Relaxed point defects in Mn2Fe7 (P-3m1)

Each is one defect in a periodic cell, named by the atoms that it adds and removes. Nearby atoms may have rearranged, and its site needn't be the most stable one. Unless it was free, the lattice is the bulk crystal's, which may come from another functional.

One interstitial Se atom (Fe63Mn18Se, net moment 234.5 μB), relaxed in r2SCAN with the lattice free:
82
Lattice="6.2182 3.5902 -7.7019 0 7.1803 7.7021 6.2182 -3.5902 7.7018" pbc="T T T"
Fe 6.214 3.564 -5.04
Fe 8.244 2.348 -3.284
Fe 4.154 2.387 -3.323
Fe 6.282 5.937 -3.253
Fe 6.22 3.574 -2.578
Mn 10.372 1.184 -1.833
Mn 8.3 4.773 -1.834
Mn 2.071 1.188 -1.731
Mn 6.236 1.188 -1.731
Mn 4.154 4.676 -1.691
Mn 6.31 8.412 -1.691
Fe 4.154 2.35 -0.781
Fe 6.226 5.97 -0.772
Fe 8.293 2.376 -0.712
Fe 2.108 3.57 0.034
Fe 6.199 3.57 0.034
Fe 8.291 7.194 0.033
Fe 6.246 10.737 0.033
Fe 4.154 7.167 0.272
Fe 10.372 1.19 0.727
Fe 8.305 4.77 0.726
Fe 2.112 1.165 0.834
Fe 6.195 1.165 0.834
Fe 4.154 4.78 0.873
Fe 6.221 8.36 0.873
Fe 10.372 3.577 1.257
Mn 8.242 2.347 1.84
Mn 4.154 2.444 1.812
Mn 6.232 5.967 1.792
Fe 4.154 -0.014 2.192
Fe 8.312 -0.026 2.662
Fe 2.085 3.593 2.662
Fe 6.222 3.593 2.662
Fe 4.154 7.167 2.695
Fe 8.282 7.162 2.662
Fe 10.372 1.111 3.336
Fe 2.074 1.187 3.332
Fe 6.234 1.187 3.332
Fe 8.237 4.809 3.337
Fe 4.154 4.777 3.387
Fe 6.223 8.361 3.387
Se 10.372 3.577 3.476
Fe 6.281 -1.242 4.418
Fe 8.243 2.347 4.449
Fe 4.154 2.443 4.417
Fe 2.075 5.966 4.379
Fe 6.232 5.966 4.379
Fe 10.372 6.035 4.449
Fe 4.154 -0.014 4.469
Fe 8.305 -0.016 5.123
Fe 2.08 3.583 5.123
Fe 6.227 3.583 5.123
Fe 4.154 7.167 5.104
Fe 8.294 7.163 5.123
Fe 10.372 3.576 5.721
Mn 6.226 1.183 5.868
Mn 4.154 4.762 5.971
Mn 8.215 4.822 6.011
Fe 4.154 -0.014 6.766
Fe 8.299 2.38 6.93
Fe 2.107 5.985 6.921
Fe 6.201 5.985 6.921
Fe 10.372 5.97 6.93
Fe 6.233 -1.214 6.99
Fe 4.154 2.387 6.99
Fe 4.154 7.167 7.559
Fe 6.234 3.603 7.735
Fe 8.28 7.147 7.735
Fe 6.22 1.179 8.428
Fe 4.154 4.809 8.536
Fe 8.305 4.77 8.575
Mn 6.283 -1.243 9.542
Mn 4.154 2.445 9.542
Mn 8.293 2.377 9.494
Mn 2.025 5.938 9.514
Mn 6.282 5.938 9.514
Mn 10.372 5.976 9.494
Fe 6.243 3.572 10.364
Fe 6.288 1.219 11.039
Fe 4.154 4.764 11.035
Fe 8.303 4.771 11.089
Fe 6.231 3.572 12.825
